Relaxed surfaces of Zn3Be2S5 (C2)

Miller indices refer to the conventional cell with roughly a = 11.6 Å, b = 5.2 Å, c = 8.2 Å, beta = 135.0°. A slab's termination, or an adsorbate's site, needn't be the most stable one. Unless it was free, the lattice is the bulk crystal's, which may come from another functional.

A (30-1) slab (12 Be, 30 S and 18 Zn atoms), relaxed in r2SCAN:
60
Lattice="5.1889 0 0 0 18.3007 0 0 0 23.3331" pbc="T T F"
S 3.99 1.93 6.91
S 3.984 5.304 6.938
S 4.032 12.963 6.919
S 3.693 9.161 7.041
S 3.827 16.325 7.174
Be 4.915 3.617 7.534
Zn 4.89 7.299 7.462
Zn 4.917 10.986 7.504
Zn 4.91 18.266 7.499
Be 4.913 14.664 7.568
Zn 2.684 1.846 8.822
Zn 2.675 5.413 8.841
Zn 2.672 12.8 8.79
S 1.334 14.709 8.842
S 1.471 7.396 8.895
Be 2.66 9.158 8.865
Be 2.629 16.4 8.888
S 1.479 18.164 8.936
S 1.178 3.631 8.981
S 1.387 10.863 9.057
S 3.958 9.198 10.605
S 4.059 1.891 10.737
S 4.05 12.641 10.71
Be 0.053 3.642 10.808
S 3.943 5.333 10.838
Zn 0.072 7.261 10.767
Be 0.061 10.897 10.76
Zn 0.051 14.633 10.799
S 3.743 16.421 10.753
Zn 0.072 18.201 10.812
S 1.349 3.69 12.495
Be 2.647 5.381 12.525
Zn 2.667 9.122 12.521
Zn 2.646 12.691 12.535
Zn 2.667 1.762 12.566
S 1.465 7.132 12.596
S 1.149 10.903 12.58
S 1.456 14.682 12.624
Be 2.655 16.427 12.574
S 1.364 18.126 12.728
S 3.982 16.461 14.276
S 4.066 1.627 14.438
S 3.772 5.392 14.352
S 4.073 9.16 14.397
Be 0.034 10.923 14.445
Zn 0.08 3.61 14.492
Zn 0.089 7.177 14.511
S 3.928 12.615 14.491
Zn 0.078 14.524 14.543
Be 0.066 18.166 14.468
Be 2.32 5.406 15.8
Zn 2.315 9.058 15.834
Be 2.319 12.66 15.765
Zn 2.323 16.338 15.829
Zn 2.295 1.724 15.871
S 1.233 10.998 16.159
S 1.098 18.163 16.292
S 1.389 3.719 16.395
S 1.395 7.093 16.423
S 1.438 14.361 16.414

A (10-2) slab (12 Be, 30 S and 18 Zn atoms), relaxed in r2SCAN:
60
Lattice="5.1889 0 0 0 18.2513 0 0 0 23.3175" pbc="T T F"
S 1.341 5.507 6.783
S 1.234 1.643 6.928
S 1.474 9.254 7.011
S 1.076 16.449 7.043
S 1.342 13.044 7.125
Zn 0.289 3.624 7.405
Zn 0.295 7.389 7.429
Zn 0.287 11.096 7.514
Be 0.251 18.229 7.534
Be 0.258 14.683 7.601
Zn 2.489 5.588 8.798
Be 2.523 9.229 8.819
Be 2.54 12.871 8.835
Zn 2.534 16.448 8.828
S 3.921 0.042 8.881
Zn 2.496 1.87 8.857
S 3.652 11.045 8.891
S 3.855 14.548 8.882
S 3.88 3.73 9.019
S 3.81 7.514 8.973
S 1.24 9.094 10.566
S 1.366 12.867 10.629
S 1.021 5.573 10.666
Be 5.103 7.402 10.684
Zn 5.134 11.028 10.712
S 1.218 2.059 10.839
Be 5.082 3.746 10.782
Zn 5.139 14.706 10.84
Zn 5.117 0.122 10.887
S 1.36 16.543 10.879
Zn 2.522 5.583 12.43
S 3.954 7.414 12.438
Be 2.487 1.959 12.535
S 3.812 3.646 12.478
Zn 2.545 9.251 12.477
Zn 2.539 12.928 12.606
Be 2.509 16.554 12.633
S 3.616 0.132 12.652
S 3.96 11.09 12.689
S 3.835 14.862 12.751
S 1.286 1.975 14.298
S 1.216 16.442 14.345
S 1.327 5.663 14.437
S 1.26 9.408 14.436
S 1.057 12.911 14.426
Zn 5.084 0.117 14.519
Zn 5.09 3.835 14.461
Zn 5.128 7.509 14.49
Be 5.135 11.086 14.483
Be 5.118 14.728 14.498
Be 2.852 9.274 15.717
Be 2.846 5.728 15.783
Zn 2.881 12.86 15.803
Zn 2.883 2.081 15.913
Zn 2.89 16.568 15.889
S 3.936 10.913 16.193
S 3.67 7.508 16.275
S 4.068 14.703 16.306
S 3.828 4.062 16.389
S 3.936 0.199 16.535

A (42-3) slab (12 Be, 30 S and 18 Zn atoms), relaxed in r2SCAN with the first 20 atoms held:
60
Lattice="6.3627 0 0 -2.2313 14.9274 0 0 0 23.3339" pbc="T T F"
S 1.951 14.1 10.619
S -0.128 2.385 10.745
Be -0.023 8.988 10.734
Zn 6.329 0.061 10.771
Zn 2.115 3.02 10.759
Zn 4.266 5.984 10.753
S 4.345 8.301 10.788
S 0.062 11.122 10.777
Be 2.014 11.97 10.773
S 2.042 5.335 10.89
S 0.943 8.147 12.444
Zn 3.258 0.031 12.577
S 3.337 2.348 12.612
Be 5.332 3.035 12.559
S 5.417 5.169 12.602
Be 1.007 6.017 12.597
Zn 3.09 9.036 12.596
S 2.996 11.359 12.569
Zn -1.125 11.995 12.584
S -1.197 14.309 12.715
S -0.219 11.001 6.906
S 2.23 5.397 6.981
S 4.293 8.115 7.043
S 1.829 14.295 7.032
S -0.137 2.431 7.106
Zn 6.072 0.236 7.507
Zn 1.92 3.237 7.505
Be 4.004 6.166 7.54
Be -0.366 9.088 7.548
Zn 1.657 12.101 7.477
S 5.221 5.135 8.819
Be 0.99 14.925 8.846
S 3.313 2.149 8.939
Be 5.274 2.998 8.881
Zn 1.029 6.003 8.869
Zn 3.153 8.96 8.871
Zn -1.085 11.901 8.865
S -1.011 14.235 8.926
S 0.906 8.318 8.954
S 3.059 11.267 9.065
S -0.033 2.191 14.26
S 2.034 5.385 14.368
S 0.084 11.309 14.443
Be 2.08 11.995 14.433
S 2.171 14.139 14.448
Be 0.005 0.054 14.472
Zn 2.127 3.05 14.516
Zn 4.289 6.025 14.512
S 4.184 8.342 14.521
Zn 0.046 8.999 14.467
Be 0.863 6.274 15.79
Be 2.843 9.187 15.785
Zn -1.465 12.218 15.836
Zn 2.96 0.268 15.868
Zn 5.128 3.276 15.87
S 2.939 11.177 16.165
S 1.163 8.204 16.33
S -1.339 14.411 16.28
S 5.492 5.428 16.409
S 3.148 2.416 16.495

A (221) slab (12 Be, 30 S and 18 Zn atoms), relaxed in r2SCAN with the first 20 atoms held:
60
Lattice="6.3072 0 0 -1.9373 14.9537 0 0 0 23.4111" pbc="T T F"
S 0.207 11.331 10.645
S 2.073 5.151 10.669
Zn 4.258 5.941 10.75
Zn 0.001 0.002 10.786
Be 2.128 3.027 10.797
Zn 0.111 9.011 10.828
Be 2.251 11.94 10.763
S 2.236 14.049 10.803
S 0.113 2.327 10.906
S 4.228 8.255 10.929
S 3.262 2.366 12.482
S 3.19 11.139 12.506
Be 5.306 2.974 12.6
S 5.291 5.084 12.641
Zn 1.119 5.99 12.623
Be 3.246 9.015 12.634
Zn -0.931 11.929 12.587
Zn 3.166 0.046 12.665
S 1.23 8.315 12.744
S -0.961 14.243 12.766
S 4.175 8.099 6.936
S 2.357 14.336 6.908
S -0.036 2.092 6.981
S 2.181 5.383 7.14
S -0.042 11.318 7.098
Be 6.061 0.146 7.51
Zn 1.851 3.191 7.502
Be 4.008 6.182 7.547
Zn -0.211 9.11 7.479
Zn 1.991 12.204 7.51
S 5.397 5.317 8.793
S -0.956 14.12 8.836
Zn 5.335 2.979 8.912
Be 1.14 5.962 8.869
Zn 3.273 8.94 8.898
Be -0.913 11.976 8.889
Zn 1.236 14.913 8.851
S 1.132 8.068 8.978
S 3.14 2.256 9.118
S 3.373 11.267 9.064
S -0.035 2.164 14.308
S 4.379 8.337 14.314
Be 0.014 0.054 14.518
Zn 2.151 2.945 14.499
Be 0.117 8.948 14.487
S 0.128 11.069 14.474
S 2.117 5.271 14.612
Zn 4.315 6.022 14.575
Zn 2.271 11.955 14.551
S 2.354 14.299 14.593
Be 2.926 0.237 15.842
Zn 5.047 3.175 15.943
Be 0.812 6.196 15.875
Zn 2.957 9.161 15.903
Zn -1.174 12.213 15.95
S -0.853 14.425 16.23
S 0.951 8.181 16.252
S 3.109 2.147 16.451
S 5.408 5.33 16.497
S 3.193 11.287 16.58
